Relaxed surfaces of VTi2N2 (Immm)

Miller indices refer to the conventional cell with roughly a = 2.9 Å, b = 4.1 Å, c = 8.9 Å. A slab's termination, or an adsorbate's site, needn't be the most stable one. Unless it was free, the lattice is the bulk crystal's, which may come from another functional.

A (103) slab (10 N, 10 Ti and 5 V atoms), relaxed in r2SCAN:
25
Lattice="4.2453 0 0 -2.1226 6.1428 0 0 0 22.9703" pbc="T T F"
N 2.123 2.027 7.247
N 2.123 5.964 7.246
Ti 2.123 0.026 7.437
Ti 0 1.914 7.425
V 2.123 3.952 7.589
V 2.123 1.977 9.446
N 0 6.098 9.446
Ti 2.123 6.093 9.375
N 2.123 4.032 9.461
Ti 0 4.062 9.468
Ti 2.123 3.994 11.442
Ti 0 2.01 11.529
N 2.123 1.951 11.459
N 0 4.053 11.511
V 0 6.073 11.485
Ti 2.123 1.942 13.502
N 0 1.971 13.509
V 0 4.026 13.524
N 0 6.048 13.524
Ti 2.123 6.053 13.596
V 0 2.052 15.381
Ti 2.123 4.09 15.545
Ti 0 5.978 15.533
N 0 0.04 15.724
N 0 3.977 15.723

A (103) slab with F added as an adsorbate (1 F, 20 N, 20 Ti and 10 V atoms), relaxed in r2SCAN with the first 30 atoms held:
51
Lattice="2.1226 6.1428 0 -8.4906 0 0 0 0 22.9703" pbc="T T F"
N -6.368 2.027 5.997
N -2.123 2.027 5.997
N -6.368 5.964 5.996
N -2.123 5.964 5.996
Ti -6.368 0.026 6.187
Ti -2.123 0.026 6.187
Ti -4.245 1.914 6.175
Ti 0 1.914 6.175
V -6.368 3.952 6.339
V -2.123 3.952 6.339
Ti -6.368 6.093 8.125
Ti -2.123 6.093 8.125
V -6.368 1.977 8.196
V -2.123 1.977 8.196
N -6.368 4.032 8.211
N -2.123 4.032 8.211
Ti -4.245 4.062 8.218
Ti 0 4.062 8.218
N -4.245 6.098 8.196
N 0 6.098 8.196
N -6.368 1.951 10.209
N -2.123 1.951 10.209
Ti -6.368 3.994 10.192
Ti -2.123 3.994 10.192
V -4.245 6.073 10.235
V 0 6.073 10.235
Ti -4.245 2.01 10.279
Ti 0 2.01 10.279
N -4.245 4.053 10.261
N 0 4.053 10.261
N -0.004 1.968 12.248
Ti -6.366 1.943 12.251
Ti -2.131 1.94 12.253
N -4.251 1.977 12.285
V -4.218 4.03 12.273
V -0.012 4.02 12.27
Ti -6.369 6.042 12.336
N -0.007 6.04 12.275
N -4.235 6.053 12.273
Ti -2.121 6.07 12.366
V 0.028 2.037 14.102
V -4.11 2.088 14.188
Ti -6.355 4.095 14.259
Ti -0.008 5.935 14.274
Ti -4.212 5.993 14.271
N -4.298 4.039 14.402
Ti -2.14 4.011 14.433
N 0.007 0.043 14.463
N 0.02 3.948 14.468
N -2.097 6.131 14.478
F -2.694 2.455 15.663

A (103) slab with F added as an adsorbate (1 F, 20 N, 20 Ti and 10 V atoms), relaxed in r2SCAN with the first 30 atoms held:
51
Lattice="2.1226 6.1428 0 -8.4906 0 0 0 0 22.9703" pbc="T T F"
N -6.368 2.027 5.997
N -2.123 2.027 5.997
N -6.368 5.964 5.996
N -2.123 5.964 5.996
Ti -6.368 0.026 6.187
Ti -2.123 0.026 6.187
Ti -4.245 1.914 6.175
Ti 0 1.914 6.175
V -6.368 3.952 6.339
V -2.123 3.952 6.339
Ti -6.368 6.093 8.125
Ti -2.123 6.093 8.125
V -6.368 1.977 8.196
V -2.123 1.977 8.196
N -6.368 4.032 8.211
N -2.123 4.032 8.211
Ti -4.245 4.062 8.218
Ti 0 4.062 8.218
N -4.245 6.098 8.196
N 0 6.098 8.196
N -6.368 1.951 10.209
N -2.123 1.951 10.209
Ti -6.368 3.994 10.192
Ti -2.123 3.994 10.192
V -4.245 6.073 10.235
V 0 6.073 10.235
Ti -4.245 2.01 10.279
Ti 0 2.01 10.279
N -4.245 4.053 10.261
N 0 4.053 10.261
Ti -6.369 1.944 12.268
Ti -2.123 1.935 12.253
N -4.25 1.979 12.258
N 0.004 1.975 12.261
V -4.253 4.03 12.27
V 0.01 4.014 12.275
N -4.255 6.047 12.276
Ti -2.123 6.047 12.335
N 0.012 6.037 12.275
Ti -6.367 6.07 12.341
V -4.225 2.038 14.125
V -0.012 2.044 14.136
Ti -2.12 4.094 14.264
Ti -4.252 5.956 14.27
Ti 0.009 5.96 14.275
N -4.213 3.968 14.422
N -0.028 3.972 14.429
N -4.242 0.037 14.463
N 0.002 0.023 14.472
Ti -6.366 4.049 14.64
F -6.366 3.589 16.386
